Relaxed structures: F-43m CuBr(100) on F-43m BeTe(100)

2 cells of CuBr(100) on 2 of BeTe(100), with [001] along [001]; the film is strained by +0.4% and +0.4% in the plane and −0.5% along its normal. The learned potential PET-MAD placed the film on the substrate, for up to three pairs of terminations. DFT then relaxed up to 6 Å on each side of the interface, with the rest of the substrate held and the rest of the film rigid, and the same atoms of each slab alone.

The interface (14 Be, 16 Br, 16 Cu and 14 Te atoms), relaxed in r2SCAN+rVV10:
60
Lattice="3.9915 3.9915 0 -3.9915 3.9915 0 0 0 53.76" pbc="T T F"
Te -1.991 3.789 7.159
Te 1.998 4.192 7.162
Be -1.915 5.987 7.405
Be 0.003 0.01 8.624
Be 0.004 3.984 8.627
Te 0.015 1.995 10.083
Te -0.015 5.99 10.073
Be -1.996 1.996 11.48
Be 1.996 1.996 11.48
Te -1.996 3.992 12.891
Te 1.996 3.992 12.891
Be 0 0 14.302
Be 0 3.991 14.302
Te 0 1.996 15.713
Te 0 5.987 15.713
Be -1.996 1.996 17.125
Be 1.996 1.996 17.125
Te -1.996 3.992 18.536
Te 1.996 3.992 18.536
Be 0 0.003 19.931
Be 0 3.994 19.95
Te -0.001 1.983 21.349
Te -0.002 6.007 21.347
Be -1.998 1.999 22.751
Be 1.995 1.999 22.752
Te -1.942 3.995 24.156
Te 1.938 3.995 24.156
Cu -0.002 0.011 25.514
Be -0.002 3.996 25.489
Br 0 2.168 26.918
Br 0 5.827 26.916
Cu -1.995 2.003 28.286
Cu 2.001 2.013 28.287
Br -2.024 4.003 29.69
Br 2.01 4.003 29.699
Cu -0.002 0.017 31.104
Cu -0.012 4.008 31.063
Br -0.006 2.011 32.48
Br -0.006 6.003 32.48
Cu -2.002 2.011 33.879
Cu 1.99 2.011 33.879
Br -2.002 4.007 35.277
Br 1.99 4.007 35.277
Cu -0.006 0.016 36.676
Cu -0.006 4.007 36.676
Br -0.006 2.011 38.074
Br -0.006 6.003 38.074
Cu -2.002 2.011 39.473
Cu 1.99 2.011 39.473
Br -2.002 4.007 40.871
Br 1.99 4.007 40.871
Cu -0.006 0.016 42.27
Cu -0.006 4.007 42.27
Br -0.054 2.008 43.65
Br -0.052 6.005 43.653
Cu 1.817 2.193 45.174
Cu 1.814 5.869 45.199
Cu 0.247 3.998 46.193
Br -2.006 4.024 46.417
Br 2.47 4.018 46.619

The strained slab of F-43m CuBr(100) alone (16 Br and 16 Cu atoms), relaxed in r2SCAN+rVV10:
32
Lattice="3.9915 3.9915 0 -3.9915 3.9915 0 0 0 33.6" pbc="T T F"
Br -0.004 2.511 6.843
Br -0.005 6.021 7.079
Cu -0.003 0.296 7.276
Cu 1.821 1.832 8.313
Cu 2.163 5.817 8.307
Br -1.992 3.939 9.816
Br 1.985 3.94 9.818
Cu 0 0.026 11.198
Cu -0.003 4.021 11.218
Br -0.007 2.015 12.607
Br -0.007 6.006 12.607
Cu -2.003 2.015 14.005
Cu 1.989 2.015 14.005
Br -2.003 4.011 15.404
Br 1.989 4.011 15.404
Cu -0.007 0.019 16.802
Cu -0.007 4.011 16.802
Br -0.007 2.015 18.201
Br -0.007 6.006 18.201
Cu -2.003 2.015 19.599
Cu 1.989 2.015 19.599
Br -2.003 4.011 20.998
Br 1.989 4.011 20.998
Cu -0.007 0.019 22.396
Cu -0.007 4.011 22.396
Br -0.055 2.012 23.777
Br -0.053 6.008 23.78
Cu 1.815 2.196 25.301
Cu 1.813 5.872 25.325
Cu 0.246 4.001 26.32
Br -2.007 4.028 26.543
Br 2.469 4.021 26.746

The interface (14 Be, 16 Br, 16 Cu and 14 Te atoms), relaxed in r2SCAN+rVV10:
60
Lattice="3.9915 3.9915 0 -3.9915 3.9915 0 0 0 56" pbc="T T F"
Te -1.99 3.984 6.689
Be -3.439 3.992 8.447
Be -0.546 3.994 8.453
Te 0 1.996 9.699
Te 0.002 5.991 9.701
Be 1.996 2.022 11.123
Be 1.996 5.963 11.124
Te -1.996 3.992 12.526
Te 1.996 3.992 12.526
Be 0 0 13.938
Be 0 3.991 13.938
Te 0 1.996 15.349
Te 0 5.987 15.349
Be -1.996 1.996 16.76
Be 1.996 1.996 16.76
Te -1.996 3.992 18.171
Te 1.996 3.992 18.171
Be 0 0 19.583
Be 0 3.991 19.583
Te -0.001 1.995 20.978
Te -0.001 5.987 20.993
Be -1.985 1.994 22.391
Be 1.982 1.994 22.39
Te -1.998 3.99 23.797
Te 1.993 3.989 23.797
Be -0.002 0.028 25.187
Be -0.002 3.957 25.188
Br 0.003 5.984 26.475
Te 0 1.992 26.566
Cu 1.98 1.989 28.046
Cu -1.963 1.991 28.065
Br -2.002 3.989 29.485
Br 1.986 3.982 29.483
Cu -0.008 3.963 30.878
Cu 3.981 3.987 30.869
Br -0.006 1.98 32.276
Br -0.006 5.975 32.259
Cu -2.001 5.973 33.659
Cu 1.99 5.973 33.659
Br -2.001 3.978 35.057
Br 1.99 3.978 35.057
Cu -0.006 3.978 36.456
Cu -0.006 7.969 36.456
Br -0.006 1.982 37.855
Br -0.006 5.973 37.855
Cu -2.001 5.973 39.253
Cu 1.99 5.973 39.253
Br -2.001 3.978 40.652
Br 1.99 3.978 40.652
Cu -0.006 3.978 42.05
Cu -0.006 7.969 42.05
Br -0.006 1.982 43.449
Br -0.006 5.973 43.449
Cu 1.986 1.993 44.862
Cu 1.993 5.977 44.864
Br -2.001 3.983 46.244
Br 1.999 3.982 46.254
Cu 0.004 0.711 47.415
Cu -0.009 3.262 47.403
Br -0.004 1.992 49.326

The strained slab of F-43m CuBr(100) alone (16 Br and 16 Cu atoms), relaxed in r2SCAN+rVV10:
32
Lattice="3.9915 3.9915 0 -3.9915 3.9915 0 0 0 35.84" pbc="T T F"
Br -0.006 6.172 6.533
Cu -1.248 5.51 8.362
Cu 1.224 5.478 8.351
Br -2.125 3.706 9.534
Br 2.132 3.713 9.551
Cu -0.002 4.21 10.494
Cu 0.027 0.099 11.111
Br -0.006 2.139 12.273
Br -0.008 5.926 12.267
Cu -2.001 5.97 13.64
Cu 1.99 5.97 13.64
Br -2.001 3.974 15.038
Br 1.99 3.974 15.038
Cu -0.006 3.974 16.437
Cu -0.006 7.966 16.437
Br -0.006 1.978 17.835
Br -0.006 5.97 17.835
Cu -2.001 5.97 19.234
Cu 1.99 5.97 19.234
Br -2.001 3.974 20.632
Br 1.99 3.974 20.632
Cu -0.006 3.974 22.031
Cu -0.006 7.966 22.031
Br -0.006 1.978 23.43
Br -0.006 5.97 23.43
Cu 1.986 1.99 24.843
Cu 1.994 5.973 24.845
Br -2 3.98 26.225
Br 1.999 3.978 26.235
Cu 0.004 0.707 27.395
Cu -0.009 3.258 27.384
Br -0.004 1.989 29.307

The interface (14 Be, 16 Br, 16 Cu and 14 Te atoms), relaxed in r2SCAN+rVV10:
60
Lattice="3.9915 3.9915 0 -3.9915 3.9915 0 0 0 56" pbc="T T F"
Te -1.991 3.789 7.161
Te 1.998 4.192 7.163
Be -1.915 5.987 7.406
Be 0.003 0.01 8.626
Be 0.004 3.984 8.628
Te 0.015 1.995 10.084
Te -0.015 5.99 10.075
Be -1.996 1.996 11.481
Be 1.996 1.996 11.481
Te -1.996 3.992 12.892
Te 1.996 3.992 12.892
Be 0 0 14.304
Be 0 3.991 14.304
Te 0 1.996 15.715
Te 0 5.987 15.715
Be -1.996 1.996 17.126
Be 1.996 1.996 17.126
Te -1.996 3.992 18.537
Te 1.996 3.992 18.537
Be 0.005 3.996 19.938
Be 3.987 3.987 19.945
Te -0.002 2.003 21.346
Te 0.011 5.982 21.358
Be -2.005 5.924 22.744
Be -1.972 2.093 22.773
Te 2.004 3.968 24.125
Te -2.195 4.009 24.241
Be -0.084 4.395 25.023
Cu 2.662 3.569 26.468
Br 0.202 5.712 26.709
Br 2.326 3.715 28.945
Cu 0.114 4.514 28.878
Br -2.081 3.726 28.962
Cu -1.744 5.629 30.343
Cu 2.02 5.715 30.287
Br 0.131 1.843 31.73
Br 0.143 5.83 31.846
Cu 0.133 3.836 33.175
Cu 0.133 7.828 33.175
Br -1.862 3.836 34.574
Br 2.129 3.836 34.574
Cu -1.862 5.832 35.972
Cu 2.129 5.832 35.972
Br 0.133 1.841 37.371
Br 0.133 5.832 37.371
Cu 0.133 3.836 38.769
Cu 0.133 7.828 38.769
Br -1.862 3.836 40.168
Br 2.129 3.836 40.168
Cu -1.862 5.832 41.566
Cu 2.129 5.832 41.566
Br 0.133 1.841 42.965
Br 0.133 5.832 42.965
Cu 0.145 3.832 44.379
Cu 0.137 7.831 44.38
Br -1.857 3.837 45.76
Br 2.133 3.845 45.77
Cu 1.413 1.837 46.919
Cu -1.138 1.85 46.931
Br 0.144 1.842 48.843
